Relaxed surfaces of CsSc8Te10 (Pmm2)

Miller indices refer to the conventional cell with roughly a = 8.4 Å, b = 19.5 Å, c = 7.3 Å. A slab's termination, or an adsorbate's site, needn't be the most stable one. Unless it was free, the lattice is the bulk crystal's, which may come from another functional.

A (010) slab (4 Cs, 32 Sc and 40 Te atoms), relaxed in r2SCAN:
76
Lattice="7.2624 0 0 0 8.3765 0 0 0 55.4459" pbc="T T F"
Cs 4.828 0 8.587
Te 2.373 0 11.207
Te 6.067 2.126 11.21
Te 2.426 4.188 11.162
Te 6.067 6.251 11.21
Sc 3.618 2.115 12.729
Sc 3.618 6.261 12.729
Sc 7.233 0 12.761
Sc 0.047 4.188 12.752
Te 4.826 0 14.554
Te 1.211 2.091 14.563
Te 4.846 4.188 14.556
Te 1.211 6.285 14.563
Sc 7.251 0 16.248
Sc 3.63 2.098 16.25
Sc 0 4.188 16.251
Sc 3.63 6.279 16.25
Te 2.417 0 17.957
Te 6.047 2.095 17.958
Te 2.417 4.188 17.959
Te 6.047 6.282 17.958
Sc 7.258 0 19.665
Sc 3.628 2.095 19.667
Sc 7.258 4.188 19.669
Sc 3.628 6.282 19.667
Te 4.839 0 21.359
Te 1.207 2.092 21.355
Te 4.84 4.188 21.362
Te 1.207 6.284 21.355
Sc 7.258 0 23.172
Sc 3.62 2.086 23.181
Sc 0.014 4.188 23.162
Sc 3.62 6.29 23.181
Te 2.391 0 24.722
Te 6.05 2.099 24.722
Te 2.439 4.188 24.714
Te 6.05 6.278 24.722
Cs 4.715 0 27.723
Cs 0.132 4.188 27.723
Te 2.391 0 30.724
Te 6.05 2.099 30.724
Te 2.439 4.188 30.732
Te 6.05 6.278 30.724
Sc 7.258 0 32.274
Sc 3.62 2.086 32.265
Sc 0.014 4.188 32.284
Sc 3.62 6.29 32.265
Te 4.839 0 34.087
Te 1.207 2.092 34.091
Te 4.84 4.188 34.084
Te 1.207 6.284 34.091
Sc 7.258 0 35.781
Sc 3.628 2.095 35.779
Sc 7.258 4.188 35.777
Sc 3.628 6.282 35.779
Te 2.417 0 37.488
Te 6.047 2.095 37.488
Te 2.417 4.188 37.486
Te 6.047 6.282 37.488
Sc 7.251 0 39.198
Sc 3.63 2.098 39.196
Sc 0 4.188 39.195
Sc 3.63 6.279 39.196
Te 4.826 0 40.892
Te 1.211 2.091 40.883
Te 4.846 4.188 40.89
Te 1.211 6.285 40.883
Sc 7.233 0 42.685
Sc 3.618 2.115 42.717
Sc 0.047 4.188 42.694
Sc 3.618 6.261 42.717
Te 2.373 0 44.239
Te 6.067 2.126 44.236
Te 6.067 6.251 44.236
Te 2.426 4.188 44.284
Cs 4.828 0 46.859

A (010) slab with Cs2 beyond the crystal's formula (6 Cs, 32 Sc and 40 Te atoms), relaxed in r2SCAN:
78
Lattice="8.3765 0 0 0 14.5247 0 0 0 35.9129" pbc="T T F"
Cs 4.188 0.097 8.512
Cs 4.188 7.015 8.485
Cs 0 9.829 8.551
Te 0 4.842 11.148
Te 2.072 1.22 11.217
Te 6.305 1.22 11.217
Te 4.188 4.784 11.233
Te 2.11 8.46 11.19
Te 6.266 8.46 11.19
Te 4.188 12.084 11.164
Te 0 12.16 11.211
Sc 2.052 3.639 12.749
Sc 6.325 3.639 12.749
Sc 0 7.216 12.743
Sc 0 0.017 12.785
Sc 4.188 7.228 12.799
Sc 2.097 10.908 12.755
Sc 6.28 10.908 12.755
Sc 4.188 14.518 12.77
Te 0 9.669 14.534
Te 4.188 9.677 14.546
Te 0 2.423 14.579
Te 4.188 2.424 14.554
Te 2.088 6.045 14.563
Te 6.288 6.045 14.563
Te 2.098 13.311 14.563
Te 6.279 13.311 14.563
Sc 4.188 0.008 16.24
Sc 0 7.26 16.241
Sc 4.188 7.255 16.236
Sc 2.089 10.886 16.232
Sc 6.287 10.886 16.232
Sc 0 14.519 16.249
Sc 2.103 3.627 16.254
Sc 6.273 3.627 16.254
Te 2.094 8.47 17.95
Te 6.282 8.47 17.95
Te 4.188 12.103 17.945
Te 2.094 1.208 17.963
Te 6.282 1.208 17.963
Te 0 4.835 17.96
Te 4.188 4.84 17.968
Te 0 12.098 17.953
Sc 2.089 3.624 19.681
Sc 6.287 3.624 19.681
Sc 0 7.257 19.664
Sc 4.188 7.271 19.673
Sc 2.103 10.89 19.659
Sc 6.273 10.89 19.659
Sc 0 14.522 19.672
Sc 4.188 14.517 19.677
Te 0 9.685 21.334
Te 0 2.407 21.379
Te 4.188 2.414 21.367
Te 2.098 6.049 21.35
Te 6.279 6.049 21.35
Te 4.188 9.687 21.359
Te 2.088 13.307 21.35
Te 6.288 13.307 21.35
Sc 0 7.279 23.128
Sc 4.188 7.256 23.143
Sc 4.188 14.49 23.113
Sc 2.097 3.645 23.158
Sc 6.28 3.645 23.158
Sc 2.052 10.901 23.164
Sc 6.325 10.901 23.164
Sc 0 14.479 23.17
Te 2.11 1.197 24.722
Te 6.266 1.197 24.722
Te 4.188 4.822 24.748
Te 0 4.898 24.702
Te 2.072 8.482 24.696
Te 6.305 8.482 24.696
Te 4.188 12.047 24.68
Te 0 12.104 24.765
Cs 0 2.567 27.362
Cs 4.188 7.359 27.401
Cs 4.188 14.277 27.428

A (010) slab with Sc16Te20 beyond the crystal's formula (6 Cs, 64 Sc and 80 Te atoms), relaxed in r2SCAN:
150
Lattice="8.3765 0 0 0 14.5247 0 0 0 55.4459" pbc="T T F"
Cs 0 9.697 8.451
Te 2.095 1.216 11.162
Te 6.282 1.216 11.162
Te 4.188 4.844 11.166
Te 0 4.853 11.166
Te 2.116 8.462 11.195
Te 6.26 8.462 11.195
Te 0 12.132 11.199
Te 4.188 12.1 11.162
Sc 0 0.048 12.682
Sc 4.188 0.008 12.659
Sc 2.095 3.632 12.66
Sc 6.282 3.632 12.66
Sc 0 7.242 12.706
Sc 4.188 7.22 12.718
Sc 2.112 10.904 12.706
Sc 6.264 10.904 12.706
Te 0 2.431 14.547
Te 4.188 2.423 14.541
Te 0 9.684 14.542
Te 4.188 9.678 14.549
Te 2.095 13.324 14.542
Te 6.282 13.324 14.542
Te 2.092 6.045 14.552
Te 6.284 6.045 14.552
Sc 0 0.006 16.242
Sc 4.188 0.006 16.243
Sc 2.098 3.628 16.249
Sc 6.278 3.628 16.249
Sc 0 7.264 16.244
Sc 4.188 7.258 16.246
Sc 2.093 10.901 16.24
Sc 6.283 10.901 16.24
Te 2.095 8.478 17.947
Te 6.282 8.478 17.947
Te 0 12.108 17.949
Te 4.188 12.108 17.947
Te 2.094 1.212 17.951
Te 6.282 1.212 17.951
Te 0 4.842 17.95
Te 4.188 4.842 17.953
Sc 0 0.003 19.654
Sc 4.188 0.001 19.656
Sc 2.095 3.632 19.656
Sc 6.282 3.632 19.656
Sc 0 7.266 19.652
Sc 4.188 7.265 19.656
Sc 2.096 10.895 19.653
Sc 6.281 10.895 19.653
Te 0 2.421 21.35
Te 2.093 6.054 21.345
Te 6.284 6.054 21.345
Te 0 9.685 21.348
Te 2.092 13.315 21.345
Te 6.284 13.315 21.345
Te 4.188 2.419 21.352
Te 4.188 9.684 21.351
Sc 0 0.002 23.163
Sc 2.087 3.638 23.17
Sc 6.29 3.638 23.17
Sc 4.188 7.248 23.152
Sc 0 7.265 23.162
Sc 2.086 10.901 23.17
Sc 6.29 10.901 23.17
Sc 4.188 14.509 23.153
Te 2.099 1.21 24.715
Te 6.278 1.21 24.715
Te 4.188 4.822 24.704
Te 0 4.868 24.713
Te 2.099 8.473 24.714
Te 6.278 8.473 24.714
Te 0 12.13 24.713
Te 4.188 12.083 24.706
Cs 0 2.545 27.723
Cs 4.188 7.117 27.723
Cs 0 9.809 27.723
Cs 4.188 14.384 27.723
Te 2.099 1.21 30.731
Te 6.278 1.21 30.731
Te 4.188 4.822 30.742
Te 0 4.868 30.733
Te 2.099 8.473 30.732
Te 6.278 8.473 30.732
Te 0 12.13 30.733
Te 4.188 12.083 30.74
Sc 0 0.002 32.283
Sc 2.087 3.638 32.276
Sc 6.29 3.638 32.276
Sc 4.188 7.248 32.293
Sc 0 7.265 32.283
Sc 2.086 10.901 32.275
Sc 6.29 10.901 32.275
Sc 4.188 14.509 32.293
Te 0 2.421 34.096
Te 4.188 2.419 34.094
Te 2.093 6.054 34.101
Te 6.284 6.054 34.101
Te 0 9.685 34.098
Te 4.188 9.684 34.095
Te 2.092 13.315 34.101
Te 6.284 13.315 34.101
Sc 0 0.003 35.792
Sc 4.188 0.001 35.79
Sc 2.095 3.632 35.789
Sc 6.282 3.632 35.789
Sc 0 7.266 35.793
Sc 4.188 7.265 35.79
Sc 2.096 10.895 35.793
Sc 6.281 10.895 35.793
Te 2.094 1.212 37.495
Te 6.282 1.212 37.495
Te 0 4.842 37.496
Te 4.188 4.842 37.493
Te 2.095 8.478 37.499
Te 6.282 8.478 37.499
Te 0 12.108 37.497
Te 4.188 12.108 37.499
Sc 0 0.006 39.204
Sc 4.188 0.006 39.203
Sc 2.098 3.628 39.197
Sc 6.278 3.628 39.197
Sc 0 7.264 39.201
Sc 4.188 7.258 39.2
Sc 2.093 10.901 39.206
Sc 6.283 10.901 39.206
Te 0 2.431 40.899
Te 4.188 2.423 40.905
Te 2.092 6.045 40.894
Te 6.284 6.045 40.894
Te 0 9.684 40.903
Te 4.188 9.678 40.897
Te 2.095 13.324 40.904
Te 6.282 13.324 40.904
Sc 0 7.242 42.74
Sc 4.188 7.22 42.728
Sc 2.112 10.904 42.74
Sc 6.264 10.904 42.74
Sc 0 0.048 42.764
Sc 4.188 0.008 42.787
Sc 2.095 3.632 42.786
Sc 6.282 3.632 42.786
Te 0 12.132 44.247
Te 2.095 1.216 44.284
Te 6.282 1.216 44.284
Te 4.188 4.844 44.28
Te 0 4.853 44.28
Te 2.116 8.462 44.251
Te 6.26 8.462 44.251
Te 4.188 12.1 44.284
Cs 0 9.697 46.995

A (010) slab with Cs2 beyond the crystal's formula (4 Cs, 16 Sc and 20 Te atoms), relaxed in r2SCAN:
40
Lattice="7.2624 0 0 0 8.3765 0 0 0 35.9129" pbc="T T F"
Cs 4.7 0 8.531
Cs 0.177 4.188 8.459
Te 2.359 0 11.204
Te 6.055 2.107 11.2
Te 2.467 4.188 11.206
Te 6.055 6.269 11.2
Sc 7.246 0 12.79
Sc 3.62 2.081 12.772
Sc 0.03 4.188 12.799
Sc 3.62 6.296 12.772
Te 4.837 0 14.562
Te 1.209 2.091 14.565
Te 4.844 4.188 14.553
Te 1.209 6.285 14.565
Sc 7.26 0 16.243
Sc 3.629 2.099 16.24
Sc 7.261 4.188 16.236
Sc 3.629 6.278 16.24
Te 2.422 0 17.956
Te 6.048 2.095 17.956
Te 2.417 4.188 17.956
Te 6.048 6.281 17.956
Sc 7.26 0 19.67
Sc 3.629 2.099 19.673
Sc 7.261 4.188 19.677
Sc 3.629 6.278 19.673
Te 1.209 2.091 21.348
Te 1.209 6.285 21.348
Te 4.837 0 21.351
Te 4.844 4.188 21.36
Sc 7.246 0 23.123
Sc 3.62 2.081 23.141
Sc 0.03 4.188 23.114
Sc 3.62 6.296 23.141
Te 2.359 0 24.709
Te 6.055 2.107 24.713
Te 2.467 4.188 24.707
Te 6.055 6.269 24.713
Cs 4.7 0 27.382
Cs 0.177 4.188 27.454
